Relaxed structures from a DFT study of interstitial Fe in B4C (Cm)

They can include metastable forms and reference structures, such as a clean host or a free molecule. Learned potentials proposed many of the starting structures, and made any amorphous part.

A periodic cell (B96C24Fe, charge +2, net moment 2 μB), relaxed in r2SCAN with forces of up to 0.10 eV/Å left:
121
Lattice="-4.8622 0 8.8409 -8.7521 -5.594 -0.0004 8.7521 -5.594 0.0004" pbc="T T T"
B 0.866 -9.736 0.517
B 0.867 -7.039 0.514
B 5.243 -6.955 0.526
B -3.465 -6.941 0.509
B -3.509 -4.232 0.526
B 0.795 -4.204 0.485
B 5.283 -4.247 0.513
B 0.804 -1.406 0.48
B -1.985 -9.29 1.345
B -1.983 -7.504 1.34
B -6.327 -6.387 1.324
B 2.357 -4.776 1.332
B -2.011 -3.699 1.346
B -2.008 -1.897 1.344
B -0.576 -10.263 1.434
B 3.809 -7.486 1.437
B -4.85 -7.438 1.433
B -0.579 -6.521 1.434
B 2.379 -6.521 1.359
B -6.385 -4.652 1.357
B -0.614 -4.71 1.431
B -4.944 -3.696 1.439
B 3.902 -3.719 1.441
Fe 2.106 -2.784 1.365
B -0.602 -0.887 1.435
B 0.933 -9.745 2.281
B -3.396 -6.953 2.287
B 0.934 -7.031 2.28
B 5.319 -6.966 2.279
B -3.434 -4.219 2.28
B 0.865 -4.23 2.305
B 5.35 -4.233 2.285
B 0.875 -1.376 2.32
B -2.53 -8.392 2.8
B -6.945 -5.559 2.811
B 1.796 -5.62 2.814
B -2.556 -2.796 2.794
B -4.308 -8.388 2.934
B -8.752 -5.554 2.918
B -0.013 -5.632 2.919
B -4.352 -2.796 2.913
C 1.072 -8.388 3.109
C -3.295 -5.59 3.105
C 5.451 -5.597 3.107
C 1.116 -2.792 3.094
B -0.27 -2.807 3.502
B -0.264 -8.388 3.607
B -4.637 -5.576 3.591
B 4.11 -5.615 3.593
C -1.607 -8.39 4.093
C -5.984 -5.588 4.079
C 2.762 -5.596 4.079
C -1.582 -2.797 4.076
B -6.791 -8.393 4.438
C -5.06 -8.389 4.399
C -9.455 -5.584 4.401
B -2.43 -5.594 4.425
C -0.708 -5.605 4.404
B -6.803 -2.797 4.422
C -5.076 -2.795 4.396
B -2.429 -0.002 4.423
B 2.814 -6.955 4.948
B -5.932 -6.947 4.944
B -5.935 -4.231 4.946
B -1.551 -4.16 4.941
B 2.824 -4.241 4.943
B -1.546 -1.435 4.938
B -1.562 -9.749 4.952
B -1.562 -7.033 4.953
B -4.421 -9.295 5.763
B -7.381 -7.481 5.848
B -4.423 -7.49 5.762
B -8.797 -6.489 5.763
B -0.053 -6.501 5.773
B -8.802 -4.691 5.769
B -3.002 -4.679 5.847
B -0.047 -4.704 5.763
B -4.426 -3.7 5.758
B -4.426 -1.895 5.758
B -3 -0.912 5.85
B -3.002 -10.28 5.851
B 1.371 -7.483 5.855
B -3.005 -6.501 5.854
B -7.379 -3.703 5.854
B 1.372 -3.712 5.85
B -1.487 -9.762 6.696
B -5.863 -6.972 6.685
B -1.49 -7.019 6.697
B 2.887 -6.963 6.693
B -5.864 -4.226 6.69
B -1.484 -4.174 6.688
B 2.895 -4.221 6.686
B -1.48 -1.419 6.685
B -4.984 -8.392 7.204
B -9.367 -5.59 7.213
B -0.618 -5.596 7.215
B -5 -2.8 7.188
B -6.773 -8.394 7.315
B -11.164 -5.588 7.317
B -2.416 -5.597 7.317
B -6.79 -2.799 7.329
C -1.353 -8.391 7.521
C -5.743 -5.603 7.505
C 3.014 -5.59 7.514
C -1.32 -2.795 7.503
B -2.686 -2.792 7.906
B -2.7 -8.389 7.973
B -7.09 -5.578 7.967
B 1.665 -5.608 7.974
C -4.037 -8.39 8.495
C -8.415 -5.584 8.5
C 0.335 -5.6 8.501
C -4.026 -2.793 8.49
B -4.898 -11.151 8.84
B -9.19 -8.39 8.813
C -7.477 -8.392 8.809
B -0.489 -8.392 8.84
C -11.896 -5.567 8.802
B -4.907 -5.631 8.831
C -3.162 -5.613 8.796
C -7.51 -2.797 8.818

A periodic cell (B96C24Fe, charge +2, net moment 4 μB), relaxed in r2SCAN:
121
Lattice="-4.8622 0 8.8409 -8.7521 -5.594 -0.0004 8.7521 -5.594 0.0004" pbc="T T T"
B 0.864 -9.732 0.516
B 0.867 -7.048 0.514
B 5.248 -6.955 0.527
B -3.461 -6.943 0.508
B -3.502 -4.232 0.526
B 0.831 -4.215 0.47
B 5.294 -4.245 0.507
B 0.836 -1.379 0.475
B -1.979 -9.287 1.342
B -1.979 -7.497 1.341
B -6.357 -6.371 1.334
B 2.396 -4.819 1.325
B -1.999 -3.697 1.348
B -1.998 -1.897 1.345
B -0.571 -10.258 1.43
B 3.813 -7.491 1.434
B -4.853 -7.422 1.434
B -0.571 -6.522 1.431
B 2.378 -6.546 1.357
B -0.594 -4.705 1.424
B -6.374 -4.643 1.354
B 3.902 -3.763 1.435
B -4.939 -3.695 1.436
Fe 2.128 -2.8 1.375
B -0.593 -0.886 1.428
B 0.931 -9.743 2.281
B -7.857 -6.952 2.309
B -3.394 -6.956 2.289
B 0.932 -7.037 2.278
B 5.32 -6.967 2.278
B -3.43 -4.219 2.277
B 0.892 -4.23 2.306
B 5.359 -4.231 2.287
B -2.527 -8.39 2.797
B 1.808 -5.633 2.807
B -6.944 -5.55 2.809
B -2.56 -2.796 2.795
B -4.308 -8.39 2.933
B -8.755 -5.561 2.914
B -0.003 -5.624 2.912
B -4.353 -2.796 2.91
C 1.067 -8.39 3.112
C -3.3 -5.591 3.105
C 5.453 -5.596 3.106
C 1.06 -2.794 3.125
B -0.268 -8.39 3.606
B -4.642 -5.572 3.593
B 4.11 -5.613 3.59
B -0.296 -2.797 3.574
C -1.61 -8.39 4.095
C -5.988 -5.585 4.081
C 2.764 -5.598 4.079
C -1.621 -2.795 4.094
B -6.801 -8.39 4.439
C -5.07 -8.388 4.396
C -9.461 -5.585 4.401
B -2.433 -5.596 4.425
C -0.709 -5.599 4.401
B -6.807 -2.797 4.422
C -5.078 -2.795 4.396
B -2.434 0 4.427
B 2.811 -6.955 4.947
B -5.937 -6.946 4.943
B -5.939 -4.23 4.947
B -1.563 -4.161 4.946
B 2.818 -4.239 4.941
B -1.562 -1.433 4.947
B -1.567 -9.749 4.954
B -1.563 -7.033 4.953
B -4.427 -9.294 5.761
B -4.427 -7.489 5.759
B -8.802 -6.49 5.764
B -0.054 -6.497 5.77
B -8.807 -4.691 5.768
B -0.05 -4.698 5.762
B -4.434 -3.699 5.762
B -4.435 -1.896 5.76
B -3.007 -10.277 5.855
B -7.383 -7.479 5.852
B 1.368 -7.481 5.853
B -3.006 -6.504 5.856
B -3.01 -4.683 5.855
B -7.384 -3.704 5.856
B 1.37 -3.706 5.854
B -3.009 -0.909 5.859
B -1.488 -9.759 6.697
B -5.864 -6.968 6.686
B -1.486 -7.021 6.696
B 2.882 -6.961 6.691
B -5.87 -4.223 6.692
B -1.489 -4.178 6.694
B 2.89 -4.218 6.684
B -1.489 -1.415 6.695
B -4.986 -8.39 7.201
B -9.369 -5.589 7.217
B -0.616 -5.596 7.217
B -5.014 -2.795 7.196
B -6.772 -8.391 7.316
B -11.164 -5.58 7.324
B -2.412 -5.609 7.322
B -6.795 -2.796 7.328
C -1.353 -8.391 7.522
C -5.738 -5.601 7.507
C 3.016 -5.586 7.509
C -1.315 -2.797 7.515
B -2.703 -2.801 7.816
B -2.701 -8.391 7.976
B -7.084 -5.578 7.97
B 1.67 -5.609 7.969
C -4.04 -8.391 8.489
C -8.413 -5.586 8.5
C 0.34 -5.6 8.499
C -4.019 -2.797 8.459
B -4.895 -11.153 8.833
B -9.187 -8.391 8.814
C -7.475 -8.39 8.811
C -11.894 -5.552 8.803
B -4.895 -5.63 8.83
C -3.144 -5.634 8.799
B -9.236 -2.798 8.839
C -7.508 -2.795 8.818

A periodic cell (B96C24Fe, charge +4), relaxed in r2SCAN with forces of up to 0.14 eV/Å left:
121
Lattice="-4.8622 0 8.8409 -8.7521 -5.594 -0.0004 8.7521 -5.594 0.0004" pbc="T T T"
B -0.056 -11.142 0.003
B -4.38 -2.796 0.008
B 0.793 -4.196 0.447
B 0.861 -9.733 0.528
B 0.865 -7.044 0.521
B 5.244 -6.955 0.539
B -3.458 -6.939 0.53
B 5.298 -4.254 0.53
B -3.508 -4.231 0.539
B 0.799 -1.389 0.456
Fe 2.102 -2.8 1.237
B -6.379 -6.395 1.32
B 2.38 -4.789 1.313
B -2.01 -3.693 1.348
B -2.01 -1.899 1.349
B -1.983 -9.283 1.363
B -1.983 -7.499 1.36
B 2.38 -6.528 1.361
B -6.373 -4.657 1.364
B -0.605 -4.692 1.437
B -0.603 -0.896 1.444
B -0.573 -10.272 1.457
B -4.844 -7.494 1.463
B 3.818 -7.485 1.453
B -0.572 -6.507 1.454
B -4.936 -3.698 1.452
B 3.913 -3.7 1.468
B 0.939 -9.748 2.295
B 0.942 -7.028 2.289
B 5.326 -6.967 2.295
B -3.405 -6.949 2.318
B -3.424 -4.219 2.294
B 0.881 -4.208 2.3
B 5.353 -4.24 2.317
B 0.885 -1.377 2.304
B -2.511 -8.388 2.825
B -6.94 -5.568 2.821
B 1.81 -5.614 2.818
B -2.54 -2.796 2.803
B -8.756 -5.555 2.938
B -0.006 -5.628 2.931
B -4.344 -2.796 2.933
B -4.283 -8.393 2.988
C 1.204 -2.793 3.041
C 1.075 -8.388 3.112
C -3.293 -5.583 3.122
C 5.459 -5.603 3.127
B -0.23 -2.793 3.399
B -0.256 -8.384 3.627
B -4.634 -5.568 3.613
B 4.115 -5.628 3.614
C -1.598 -8.388 4.12
C -5.985 -5.593 4.089
C 2.763 -5.593 4.086
C -1.52 -2.794 4.067
B -6.768 -8.392 4.434
C -5.048 -8.393 4.426
B -11.177 -5.603 4.438
C -9.452 -5.594 4.422
B -2.424 -5.582 4.434
C -0.703 -5.586 4.417
B -6.807 -2.797 4.431
C -5.081 -2.796 4.41
B -1.538 -4.148 4.938
B -1.537 -1.448 4.938
B -1.563 -9.755 4.973
B -1.564 -7.027 4.967
B 2.806 -6.952 4.955
B -5.925 -6.946 4.955
B -5.945 -4.235 4.953
B 2.831 -4.243 4.955
B -4.416 -9.3 5.782
B -4.415 -7.485 5.777
B -8.782 -6.493 5.78
B -0.054 -6.495 5.791
B -8.805 -4.699 5.789
B -0.037 -4.69 5.779
B -4.44 -3.698 5.769
B -4.441 -1.895 5.763
B -3.002 -10.288 5.871
B -7.377 -7.484 5.852
B 1.364 -7.482 5.866
B -3.004 -6.491 5.871
B -3.001 -4.658 5.859
B -7.386 -3.707 5.867
B 1.378 -3.708 5.854
B -3 -0.934 5.865
B -1.483 -9.76 6.712
B -5.858 -6.97 6.697
B -1.485 -7.018 6.71
B 2.875 -6.956 6.704
B -5.877 -4.229 6.7
B -1.491 -4.172 6.715
B 2.896 -4.219 6.697
B -1.495 -1.422 6.719
B -4.981 -8.393 7.217
B -9.372 -5.592 7.241
B -0.619 -5.594 7.237
B -5.036 -2.8 7.202
B -6.766 -8.391 7.324
B -11.165 -5.579 7.338
B -2.411 -5.608 7.33
B -6.805 -2.799 7.339
C -1.352 -8.391 7.532
C -5.75 -5.601 7.516
C 3.006 -5.589 7.521
C -1.268 -2.799 7.546
B -2.692 -2.776 7.691
B -2.701 -8.387 7.98
B -7.097 -5.581 7.989
B 1.656 -5.611 7.982
C -4.036 -8.391 8.512
C -8.426 -5.589 8.525
C 0.328 -5.598 8.52
C -3.979 -2.786 8.461
B -9.145 -8.394 8.833
C -7.46 -8.392 8.825
C -11.899 -5.553 8.805
B -4.914 -5.636 8.836
C -3.151 -5.629 8.796
C -7.513 -2.795 8.828

A periodic cell (B96C24Fe, charge +4, net moment 2 μB), relaxed in r2SCAN with forces of up to 0.16 eV/Å left:
121
Lattice="-4.8622 0 8.8409 -8.7521 -5.594 -0.0004 8.7521 -5.594 0.0004" pbc="T T T"
B 0.799 -4.188 0.449
B 0.861 -9.736 0.516
B 0.866 -7.045 0.51
B 5.242 -6.956 0.525
B -3.469 -6.934 0.511
B 5.286 -4.257 0.51
B -3.508 -4.232 0.525
B 0.804 -1.403 0.455
B -1.988 -9.283 1.342
B -1.989 -7.499 1.341
B -6.383 -6.394 1.324
B 2.374 -4.798 1.316
B -2.01 -3.694 1.342
Fe 2.097 -2.803 1.337
B -2.01 -1.9 1.339
B -0.575 -10.27 1.441
B -4.847 -7.49 1.445
B 3.815 -7.486 1.441
B -0.572 -6.511 1.438
B 2.377 -6.53 1.36
B -6.375 -4.657 1.357
B -0.608 -4.696 1.428
B -4.939 -3.7 1.442
B 3.91 -3.699 1.445
B -0.608 -0.896 1.435
B 0.934 -9.746 2.288
B 0.936 -7.034 2.283
B 5.322 -6.967 2.284
B -3.398 -6.947 2.301
B -3.428 -4.219 2.283
B 0.868 -4.211 2.317
B 5.357 -4.243 2.298
B 0.871 -1.374 2.321
B -2.524 -8.391 2.812
B -6.946 -5.561 2.819
B 1.806 -5.624 2.816
B -2.553 -2.796 2.796
B -8.764 -5.552 2.927
B -0.014 -5.632 2.922
B -4.35 -2.797 2.919
B -4.295 -8.391 2.959
C 1.072 -8.389 3.106
C -3.301 -5.586 3.107
C 5.453 -5.601 3.109
C 1.144 -2.793 3.086
B -0.268 -2.795 3.462
B -0.261 -8.388 3.62
B -4.639 -5.569 3.609
B 4.111 -5.625 3.605
C -1.606 -8.39 4.101
C -5.991 -5.592 4.083
C 2.76 -5.594 4.082
C -1.567 -2.793 4.075
B -6.78 -8.391 4.441
C -5.057 -8.391 4.409
C -9.463 -5.587 4.407
B -2.433 -5.588 4.424
C -0.709 -5.592 4.405
B -6.807 -2.798 4.423
C -5.081 -2.797 4.396
B -2.436 -0.001 4.428
B 2.804 -6.953 4.945
B -5.932 -6.944 4.95
B -5.944 -4.234 4.946
B -1.55 -4.156 4.935
B 2.826 -4.242 4.946
B -1.553 -1.437 4.933
B -1.571 -9.749 4.959
B -1.567 -7.03 4.954
B -4.42 -9.297 5.769
B -4.421 -7.488 5.766
B -8.789 -6.484 5.763
B -0.055 -6.496 5.774
B -8.81 -4.687 5.774
B -3.006 -4.67 5.85
B -0.046 -4.694 5.764
B -4.436 -3.701 5.755
B -4.436 -1.897 5.752
B -3.007 -10.282 5.862
B -7.383 -7.48 5.852
B 1.365 -7.482 5.857
B -3.007 -6.495 5.86
B -7.382 -3.706 5.86
B 1.374 -3.713 5.852
B -3.006 -0.92 5.857
B -1.488 -9.757 6.701
B -5.86 -6.97 6.693
B -1.487 -7.018 6.698
B 2.88 -6.959 6.693
B -5.871 -4.227 6.691
B -1.488 -4.173 6.692
B 2.897 -4.221 6.689
B -1.485 -1.418 6.697
B -4.982 -8.394 7.207
B -9.372 -5.588 7.223
B -0.62 -5.594 7.221
B -5.016 -2.798 7.184
B -6.768 -8.393 7.317
B -11.166 -5.584 7.327
B -2.413 -5.602 7.321
B -6.794 -2.798 7.333
C -1.348 -8.388 7.52
C -5.745 -5.598 7.509
C 3.012 -5.591 7.511
C -1.278 -2.793 7.507
B -2.678 -2.788 7.761
B -2.698 -8.388 7.964
B -7.096 -5.574 7.97
B 1.659 -5.618 7.965
C -4.033 -8.393 8.499
C -8.424 -5.586 8.506
C 0.331 -5.601 8.503
C -3.988 -2.792 8.457
B -4.916 -11.149 8.837
B -9.166 -8.392 8.799
C -7.466 -8.39 8.812
B -0.491 -8.391 8.838
C -11.899 -5.563 8.802
B -4.912 -5.632 8.828
C -3.152 -5.62 8.794
C -7.512 -2.796 8.817

A periodic cell (B96C24Fe, net moment 2 μB), relaxed in r2SCAN with forces of up to 0.12 eV/Å left:
121
Lattice="-4.8622 0 8.8409 -8.7521 -5.594 -0.0004 8.7521 -5.594 0.0004" pbc="T T T"
B 0.861 -9.744 0.513
B 0.864 -7.037 0.513
B 5.239 -6.955 0.523
B -3.465 -6.948 0.506
B -3.511 -4.232 0.521
B 0.792 -4.177 0.493
B 5.287 -4.24 0.508
B 0.794 -1.416 0.494
B -1.977 -9.288 1.346
B -1.976 -7.496 1.343
B 2.373 -6.518 1.345
B -6.366 -6.416 1.325
B 2.382 -4.773 1.323
B -6.381 -4.671 1.344
B -2.013 -3.7 1.346
B -2.013 -1.896 1.345
B -0.577 -10.264 1.43
B -4.852 -7.46 1.415
B 3.799 -7.487 1.428
B -0.575 -6.517 1.432
B -0.61 -4.709 1.435
B -4.953 -3.698 1.429
B 3.899 -3.723 1.417
Fe 2.107 -2.796 1.355
B -0.61 -0.883 1.436
B 0.934 -9.75 2.271
B -3.404 -6.956 2.279
B 0.936 -7.03 2.271
B 5.308 -6.969 2.274
B -3.443 -4.218 2.271
B 0.878 -4.215 2.308
B 5.348 -4.23 2.279
B 0.878 -1.378 2.308
B -2.528 -8.39 2.793
B -6.952 -5.565 2.795
B 1.801 -5.622 2.795
B -2.571 -2.796 2.792
B -4.303 -8.389 2.914
B -8.752 -5.57 2.912
B 0 -5.619 2.912
B -4.363 -2.797 2.903
C 1.074 -8.391 3.1
C -3.296 -5.588 3.103
C 5.456 -5.599 3.104
C 1.062 -2.797 3.147
B -0.264 -8.391 3.585
B -4.643 -5.587 3.569
B 4.109 -5.599 3.571
B -0.287 -2.796 3.579
C -1.601 -8.39 4.091
C -5.986 -5.589 4.071
C 2.766 -5.594 4.072
C -1.625 -2.795 4.082
B -6.801 -8.391 4.442
C -5.063 -8.388 4.39
B 1.945 -8.39 4.417
C -9.455 -5.582 4.399
B -2.43 -5.59 4.426
C -0.705 -5.602 4.398
C -5.079 -2.795 4.392
B -2.429 -0.005 4.425
B -1.561 -9.751 4.949
B -5.93 -6.951 4.938
B -1.558 -7.03 4.948
B 2.815 -6.954 4.942
B -5.933 -4.23 4.94
B -1.56 -4.155 4.949
B 2.824 -4.235 4.939
B -1.558 -1.438 4.949
B -3.001 -10.283 5.847
B -4.417 -9.293 5.755
B -4.417 -7.49 5.752
B 1.368 -7.482 5.845
B -8.805 -6.494 5.767
B -3 -6.498 5.849
B -0.053 -6.495 5.766
B -8.806 -4.694 5.764
B -0.052 -4.695 5.764
B -7.383 -3.703 5.846
B -4.425 -3.696 5.763
B -4.425 -1.898 5.761
B -7.373 -7.48 5.856
B -3.002 -4.679 5.854
B 1.38 -3.705 5.859
B -3.002 -0.913 5.854
B -1.491 -9.767 6.694
B -5.854 -6.967 6.682
B -1.489 -7.014 6.693
B 2.884 -6.967 6.685
B -5.867 -4.218 6.685
B -1.486 -4.154 6.697
B 2.9 -4.218 6.683
B -1.484 -1.438 6.696
B -4.972 -8.389 7.195
B -9.371 -5.596 7.208
B -0.618 -5.589 7.208
B -4.993 -2.795 7.195
B -6.752 -8.391 7.319
B -11.17 -5.597 7.316
B -2.416 -5.59 7.317
B -6.79 -2.797 7.316
C -1.358 -8.391 7.514
C -5.738 -5.598 7.505
C 3.014 -5.588 7.506
C -1.325 -2.796 7.505
B -2.701 -8.39 7.981
B -7.083 -5.581 7.97
B 1.67 -5.606 7.972
B -2.583 -2.795 8.265
C -4.038 -8.39 8.494
C -8.412 -5.584 8.494
C 0.34 -5.602 8.495
C -4.064 -2.795 8.464
B -9.142 -8.391 8.778
C -7.443 -8.39 8.809
B -0.492 -8.391 8.835
C -11.908 -5.566 8.801
B -4.894 -5.612 8.836
C -3.155 -5.62 8.801
B 3.857 -5.575 8.837
C -7.512 -2.795 8.813

A periodic cell (B96C24Fe, charge -2), relaxed in r2SCAN with forces of up to 0.12 eV/Å left:
121
Lattice="-4.8622 0 8.8409 -8.7521 -5.594 -0.0004 8.7521 -5.594 0.0004" pbc="T T T"
C -2.624 -8.392 0
B 4.125 -2.798 0.14
B 0.851 -9.742 0.511
B -3.49 -6.986 0.51
B 0.856 -7.038 0.511
B 5.252 -6.95 0.512
B -3.497 -4.237 0.51
B 5.264 -4.202 0.514
B 0.846 -4.099 0.502
B 0.849 -1.492 0.503
B -1.969 -9.275 1.327
B -1.972 -7.502 1.326
B -1.996 -3.694 1.315
B -1.997 -1.9 1.313
B -0.585 -10.28 1.411
B 3.811 -7.489 1.435
B 2.342 -6.56 1.353
B -0.584 -6.499 1.413
B -6.355 -6.357 1.364
B 2.395 -4.832 1.365
B -0.584 -4.684 1.418
B -6.411 -4.629 1.35
B -4.941 -3.698 1.436
B -0.583 -0.908 1.419
Fe 2.386 -2.801 1.481
B -4.869 -7.139 1.577
B 3.886 -4.054 1.59
B -3.329 -9.859 2.301
B 0.902 -9.745 2.264
B 0.904 -7.036 2.263
B 5.337 -6.959 2.264
B -3.336 -6.923 2.299
B -3.412 -4.226 2.262
B 0.919 -4.193 2.279
B 0.921 -1.4 2.28
B -2.537 -8.39 2.798
B -6.999 -5.55 2.815
B 1.752 -5.637 2.817
B -2.545 -2.796 2.773
B -4.387 -8.39 2.895
B -8.76 -5.581 2.903
B -0.008 -5.609 2.903
B -4.33 -2.796 2.89
C 1.058 -8.391 3.092
C -3.226 -5.566 3.107
C 5.528 -5.618 3.108
B 4.084 -5.348 3.148
C 1.115 -2.796 3.13
B -4.666 -5.832 3.162
B -0.243 -2.801 3.545
B -0.274 -8.393 3.586
C -5.925 -5.615 3.989
C 2.827 -5.571 3.988
C -1.604 -8.391 4.102
C -1.583 -2.796 4.066
C -5.052 -8.387 4.413
C -9.459 -5.593 4.4
B -2.44 -5.57 4.438
C -0.708 -5.592 4.4
B -6.777 -2.796 4.382
C -5.052 -2.793 4.357
B -2.441 -0.026 4.437
B -6.782 -8.391 4.451
B -1.556 -7.021 4.949
B -5.915 -6.936 4.917
B 2.871 -6.923 4.87
B -5.879 -4.261 4.87
B 2.84 -4.251 4.915
B -1.56 -9.76 4.951
B -1.546 -4.148 4.957
B -1.546 -1.445 4.956
B -8.793 -4.699 5.749
B -4.41 -3.697 5.734
B -4.41 -1.9 5.73
B -4.416 -9.296 5.765
B -7.365 -7.475 5.849
B -4.415 -7.488 5.762
B 1.398 -7.47 5.796
B -8.799 -6.501 5.769
B -0.039 -6.49 5.752
B -0.045 -4.689 5.769
B -7.355 -3.715 5.797
B -2.997 -10.29 5.852
B -2.996 -6.492 5.854
B -2.993 -4.672 5.857
B 1.387 -3.709 5.852
B -2.994 -0.919 5.859
B 2.899 -6.965 6.637
B -5.853 -4.222 6.637
B -1.478 -9.773 6.69
B -5.857 -6.96 6.679
B -1.475 -7.009 6.689
B 2.898 -4.227 6.678
B -1.484 -4.146 6.717
B -1.483 -1.447 6.715
B -4.996 -2.796 7.146
B -4.992 -8.39 7.197
B -9.353 -5.601 7.205
B -0.599 -5.586 7.206
B -6.787 -8.392 7.329
B -11.153 -5.597 7.318
B -2.398 -5.591 7.321
B -6.78 -2.797 7.263
C -1.362 -8.391 7.514
C -5.722 -5.582 7.501
C 3.03 -5.606 7.5
C -1.389 -2.795 7.537
B -2.71 -8.39 7.976
B -7.063 -5.589 7.988
B 1.691 -5.604 7.988
C -4.111 -2.794 8.417
B -2.617 -2.796 8.391
C -4.05 -8.389 8.486
C -8.398 -5.596 8.491
C 0.357 -5.589 8.493
B -0.485 -8.391 8.833
C -11.889 -5.557 8.803
B -4.854 -5.585 8.827
C -3.136 -5.626 8.803
C -7.505 -2.794 8.779
B -4.854 -0.009 8.827

A periodic cell (B96C24Fe, charge -2, net moment 2 μB), relaxed in r2SCAN with forces of up to 0.12 eV/Å left:
121
Lattice="-4.8622 0 8.8409 -8.7521 -5.594 -0.0004 8.7521 -5.594 0.0004" pbc="T T T"
B 4.366 -8.391 0.009
B 4.222 -2.798 0.094
B 0.836 -9.734 0.515
B -3.478 -6.963 0.532
B 0.841 -7.046 0.516
B 5.241 -6.954 0.525
B -3.507 -4.233 0.524
B 0.811 -4.167 0.509
B 5.277 -4.225 0.534
B 0.81 -1.422 0.508
B -1.983 -9.279 1.342
B -1.985 -7.499 1.34
B -6.418 -6.341 1.349
B -2.008 -3.694 1.327
B -2.009 -1.899 1.324
B -0.602 -10.263 1.422
B 3.801 -7.49 1.45
B 2.324 -6.575 1.363
B -0.601 -6.514 1.424
B 2.343 -4.847 1.354
B -0.604 -4.696 1.425
B -6.43 -4.613 1.36
Fe 2.455 -2.798 1.437
B -0.605 -0.893 1.427
B -4.951 -3.696 1.452
B -4.88 -7.059 1.621
B 3.877 -4.123 1.624
B -3.325 -9.873 2.31
B 0.884 -9.738 2.277
B -7.845 -6.969 2.276
B 0.886 -7.041 2.278
B 5.33 -6.954 2.28
B -3.328 -6.908 2.31
B -3.42 -4.232 2.28
B 0.907 -4.214 2.279
B -2.54 -8.391 2.793
B 1.741 -5.647 2.829
B -7.011 -5.538 2.825
B -2.551 -2.795 2.786
B -4.38 -8.391 2.908
B -8.776 -5.565 2.914
B -0.024 -5.621 2.916
B -4.334 -2.796 2.908
C 1.052 -8.39 3.117
B -4.679 -5.849 3.1
C -3.22 -5.567 3.119
C 5.53 -5.618 3.121
B 4.069 -5.341 3.104
C 1.102 -2.794 3.103
B -0.248 -2.8 3.55
B -0.28 -8.392 3.609
C -5.922 -5.613 3.987
C 2.828 -5.575 3.992
C -1.619 -8.391 4.105
C -1.585 -2.796 4.077
B -6.797 -8.388 4.44
C -5.064 -8.388 4.415
C -9.469 -5.584 4.41
B -2.449 -5.572 4.449
C -0.713 -5.601 4.412
B -6.772 -2.798 4.402
C -5.05 -2.796 4.379
B -2.451 -0.024 4.449
B -5.928 -6.932 4.913
B 2.875 -6.921 4.886
B -5.873 -4.268 4.884
B 2.826 -4.253 4.914
B -1.569 -9.756 4.96
B -1.564 -7.024 4.958
B -1.55 -4.155 4.963
B -1.549 -1.439 4.963
B -4.436 -9.296 5.77
B -7.382 -7.474 5.841
B -4.434 -7.488 5.768
B 1.405 -7.476 5.817
B -8.804 -6.487 5.77
B -0.041 -6.501 5.768
B -8.797 -4.688 5.763
B -0.049 -4.704 5.769
B -7.348 -3.712 5.818
B -4.406 -3.699 5.756
B 1.371 -3.711 5.841
B -4.406 -1.9 5.752
B -3.01 -10.286 5.861
B -3.007 -6.495 5.863
B -2.995 -4.674 5.867
B -2.996 -0.917 5.87
B -1.489 -9.767 6.701
B -5.88 -6.964 6.678
B -1.486 -7.014 6.701
B 2.907 -6.966 6.66
B -5.845 -4.221 6.66
B -1.478 -4.157 6.714
B 2.871 -4.223 6.679
B -1.477 -1.436 6.713
B -5.019 -8.39 7.201
B -9.361 -5.592 7.215
B -0.607 -5.594 7.216
B -4.963 -2.796 7.19
B -6.822 -8.392 7.321
B -11.165 -5.595 7.327
B -2.411 -5.592 7.328
B -6.768 -2.797 7.291
C -1.374 -8.391 7.532
C -5.746 -5.592 7.503
C 3.002 -5.597 7.502
C -1.335 -2.795 7.51
B -2.725 -8.39 7.988
B -7.079 -5.591 8.007
B 1.672 -5.596 8.011
B -2.547 -2.794 8.344
C -4.071 -8.389 8.484
C -8.415 -5.587 8.504
C 0.337 -5.598 8.507
C -4.041 -2.794 8.49
C -7.55 -8.39 8.838
C -11.92 -5.557 8.808
B -4.896 -5.608 8.833
C -3.162 -5.626 8.81
B 3.852 -5.579 8.832
C -7.508 -2.796 8.796
